Monoclinic HgPO2I from first principles

HgPO2I was modelled from CdSbO2I (P21/m; itself a constructed crystal) by replacing Cd by Hg, then replacing Sb by P.

HSE06+D3: hybrid DFT (VASP), gave the structure
r2SCAN+D3(BJ): meta-GGA DFT (our DFT code), relaxed for itself

Computing times, on virtual CPUs of a shared AMD EPYC server
Method | k-points | One run
HSE06+D3 (VASP) | 2×3×2 | not given
r2SCAN+D3(BJ) (our DFT code) | 4×6×3 | 61 s on 1 CPU
r2SCAN+rVV10 (our DFT code) | 4×6×3 | 31 s on 1 CPU
DD-r2SCANH (VASP) | 2×3×2 | not given
One run is the wall time to compute the 10-atom cell from scratch, at fixed geometry with those k-points, plus any analysis of its bands, orbitals and charges, which differs between methods. One run of DD-r2SCANH (VASP) leaves out the run for its permittivity. Semilocal runs correct the energies, forces and stresses of HSE06+D3 (VASP) for a coarse k-mesh, and a single run's time leaves them out.

A machine-learned potential finds that this structure, once disturbed, distorts and gains at least 117 meV per atom. Spin-orbit coupling is left out of the properties listed below, though the crystal holds Hg and I. The formation energy's elemental references include the I2 molecule and orthorhombic P. HSE06+D3 (VASP): In tests on layered crystals, this functional mostly had a layer's own lattice within 1%, but put the layers 2 to 3% too far apart. The HSE06+D3 k-mesh is coarse, which can put its gap about 0.1 eV off.

Monoclinic, P21/m (No. 11), with a = 6.926 Å, b = 4.148 Å, c = 7.380 Å, β = 90.5°
O 2e (0.048, 1/4, 0.068), 2e (0.310, 3/4, 0.015)
Hg 2e (0.517, 3/4, 0.227)
P 2e (0.099, 3/4, 0.100)
I 2e (0.235, 1/4, 0.511)

At 0 K, HSE06+D3 finds it unstable, with imaginary vibration at the zone centre (down to 485i cm⁻¹).

Property | Method and value
Band gap (eV) | HSE06+D3 gives 2.38, r2SCAN+D3(BJ) gives 1.60
Formation energy (eV/atom) | r2SCAN+D3(BJ) gives −0.971
Volume per atom (Å³) | HSE06+D3 gives 21.20, r2SCAN+D3(BJ) gives 20.51
Harmonic-mean electron mass (m_e) | r2SCAN+D3(BJ) gives 0.858

In HSE06+D3 the gap is nearly direct; the valence edge is mainly I p and O p. LDA in the program VASP disagrees on the volume per atom, giving 18.26 Å³. VdW-DF2 in the program VASP has no result, as its relaxation didn't settle in 14 steps. Local-orbital PBEsol+D3(BJ) in the program SIESTA has no result, as it relaxes the crystal to another structure.